Relaxed surfaces of MgAl2O4 (Fd-3m)

Miller indices refer to the conventional cell with roughly a = 8.0 Å. A slab's termination, or an adsorbate's site, needn't be the most stable one. Unless it was free, the lattice is the bulk crystal's, which may come from another functional.

A (100) slab (24 Al, 12 Mg and 48 O atoms), relaxed in LDA:
84
Lattice="8.0231 0 0 0 8.0231 0 0 0 26.3547" pbc="T T F"
O 1.887 2.069 7.988
O 0.144 3.813 8.025
O 5.771 6.208 8.025
O 4.027 7.952 7.988
Mg 1.967 0.009 8.205
O 7.915 0.177 8.216
O 6.022 1.82 8.217
Mg 3.945 1.987 8.205
O 3.779 4.064 8.217
O 2.135 5.956 8.216
Al 7.995 2.046 8.281
Al 1.91 3.983 8.282
Al 4.005 6.037 8.281
Al 5.942 7.974 8.282
Mg 6.969 5.01 8.953
O 6.095 0.104 10.098
O 7.843 1.894 10.097
O 2.063 4.136 10.098
O 3.852 5.885 10.097
Al 5.974 2.027 10.176
O 4.103 2.144 10.197
O 5.889 3.93 10.225
Al 3.986 4.016 10.176
Al 1.929 6.005 10.176
O 0.026 6.091 10.225
O 1.813 7.877 10.198
Al 7.963 7.994 10.176
Mg 0.961 2.995 11.173
Mg 4.954 7.025 11.173
O 5.853 2.118 12.045
O 4.076 3.894 12.045
O 1.839 6.126 12.045
O 0.062 7.903 12.045
Al 1.967 0.008 12.114
Al 3.948 1.989 12.113
Al 5.977 4.019 12.137
Al 7.961 6.002 12.137
O 3.847 0.109 12.257
O 2.067 1.889 12.257
O 7.866 4.114 12.26
O 6.072 5.907 12.26
Mg 6.969 0.999 13.147
Mg 2.957 5.01 13.147
O 2.067 0.109 14.037
O 3.847 1.889 14.037
O 6.072 4.114 14.034
O 7.866 5.907 14.034
Al 3.948 0.008 14.181
Al 1.967 1.989 14.18
O 0.062 2.118 14.249
O 1.839 3.894 14.249
Al 7.961 4.019 14.157
Al 5.977 6.002 14.157
O 4.076 6.126 14.249
O 5.853 7.903 14.249
Mg 4.954 2.995 15.121
Mg 0.961 7.025 15.12
Al 7.963 2.027 16.118
O 1.813 2.144 16.096
O 0.026 3.93 16.069
Al 1.929 4.016 16.118
Al 3.986 6.005 16.118
O 5.889 6.09 16.069
O 4.103 7.877 16.097
Al 5.974 7.993 16.118
O 7.843 0.104 16.197
O 6.095 1.893 16.196
O 3.852 4.136 16.197
O 2.063 5.885 16.196
Mg 6.969 5.011 17.341
Al 5.942 2.047 18.012
Al 4.005 3.984 18.013
Al 1.91 6.037 18.012
Al 7.995 7.974 18.013
Mg 3.945 0.011 18.089
O 6.022 0.178 18.077
O 7.915 1.821 18.078
Mg 1.967 1.989 18.089
O 2.135 4.064 18.078
O 3.779 5.957 18.077
O 4.027 2.069 18.306
O 5.771 3.813 18.268
O 0.144 6.208 18.269
O 1.887 7.952 18.306

A (310) slab (36 Al, 18 Mg and 72 O atoms), relaxed in LDA:
126
Lattice="8.0231 0 0 0 12.6856 0 0 0 25.8737" pbc="T T F"
O 2.152 5.241 7.257
O 5.631 5.255 7.337
O 0.468 1.493 7.483
Al 3.906 5.376 7.585
O 3.743 7.141 7.727
Mg 0.964 3.666 7.806
O 3.782 0.811 7.977
Al 1.878 6.924 7.988
O 0.013 7.149 7.991
Mg 5.985 7.067 7.964
Al 2.005 1.01 8.069
O 6.06 9.016 8.376
O 5.845 2.696 8.518
O 1.85 8.73 8.553
Mg 3.918 8.913 8.56
Al 7.984 8.901 8.67
Al 4.129 2.491 8.774
O 2.295 2.646 8.761
Mg 7.088 1.295 8.868
Al 6.019 4.432 9.015
O 7.82 10.648 8.972
O 4.094 4.362 9.06
O 7.909 4.491 9.201
Al 6.045 10.677 9.25
O 4.158 10.777 9.206
O 2.042 0.163 9.664
O 5.931 12.512 9.702
Al 4.009 12.615 9.653
O 6.135 6.216 9.783
Al 7.978 6.308 9.815
O 1.82 6.464 9.758
O 0.079 8.16 10.341
Mg 0.934 11.41 10.325
O 3.901 1.728 10.404
Mg 2.948 5.061 10.447
Al 1.954 8.251 10.448
O 0.094 1.948 10.501
Al 2.005 1.927 10.511
O 3.823 8.368 10.494
Al 7.964 3.776 11.009
O 6.097 3.965 10.951
O 5.877 10.284 11.031
O 2.049 10.038 11.103
Al 3.962 10.157 11.067
O 1.853 3.671 11.167
O 7.879 5.614 11.536
O 4.096 11.975 11.471
Al 5.955 5.722 11.621
Al 5.998 12.075 11.644
Mg 5.039 2.559 11.704
Mg 6.956 8.855 11.71
O 4.071 5.78 11.808
O 7.882 12.118 11.788
O 2.075 7.748 12.238
Al 7.984 1.255 12.295
O 1.86 1.388 12.274
Al 3.984 7.609 12.267
O 6.092 1.114 12.372
O 5.855 7.464 12.379
O 0.047 3.081 12.788
O 3.859 9.447 12.798
Mg 3.026 0 12.937
Mg 0.955 6.343 12.937
Al 1.944 9.517 12.911
Al 1.944 3.168 12.963
O 3.859 3.238 13.075
O 0.047 9.605 13.085
O 5.855 5.222 13.495
O 6.092 11.571 13.502
O 2.075 4.938 13.635
Al 3.984 5.077 13.607
O 1.86 11.298 13.6
Al 7.984 11.431 13.579
O 7.882 0.567 14.086
O 4.071 6.906 14.066
Al 5.998 0.61 14.23
Mg 6.956 3.83 14.164
Mg 5.039 10.126 14.17
Al 5.955 6.963 14.252
O 7.879 7.071 14.338
O 4.096 0.711 14.402
O 1.853 9.015 14.706
O 5.877 2.402 14.843
Al 3.962 2.529 14.807
O 2.049 2.647 14.771
O 6.097 8.72 14.922
Al 7.964 8.91 14.864
O 3.823 4.317 15.379
Al 1.954 4.435 15.426
Mg 2.948 7.625 15.427
O 0.094 10.738 15.373
Al 2.005 10.759 15.362
Mg 0.934 1.275 15.549
O 0.079 4.525 15.533
O 3.901 10.958 15.47
O 1.82 6.221 16.116
Al 7.978 6.378 16.059
O 6.135 6.47 16.091
Al 4.009 0.071 16.22
O 5.931 0.174 16.171
O 2.042 12.523 16.209
Al 6.045 2.009 16.624
O 4.158 1.908 16.668
O 7.909 8.195 16.672
O 4.094 8.324 16.814
O 7.82 2.038 16.901
Al 6.019 8.253 16.859
Mg 7.088 11.391 17.006
O 2.295 10.04 17.113
Al 4.129 10.195 17.1
Al 7.984 3.785 17.204
Mg 3.918 3.772 17.313
O 1.85 3.955 17.32
O 5.845 9.99 17.355
O 6.06 3.67 17.498
Al 2.005 11.676 17.805
O 0.013 5.536 17.883
Mg 5.985 5.618 17.91
Al 1.878 5.761 17.885
O 3.782 11.874 17.897
O 3.743 5.545 18.146
Mg 0.964 9.02 18.068
Al 3.906 7.31 18.289
O 0.468 11.193 18.39
O 5.631 7.43 18.537
O 2.152 7.445 18.617
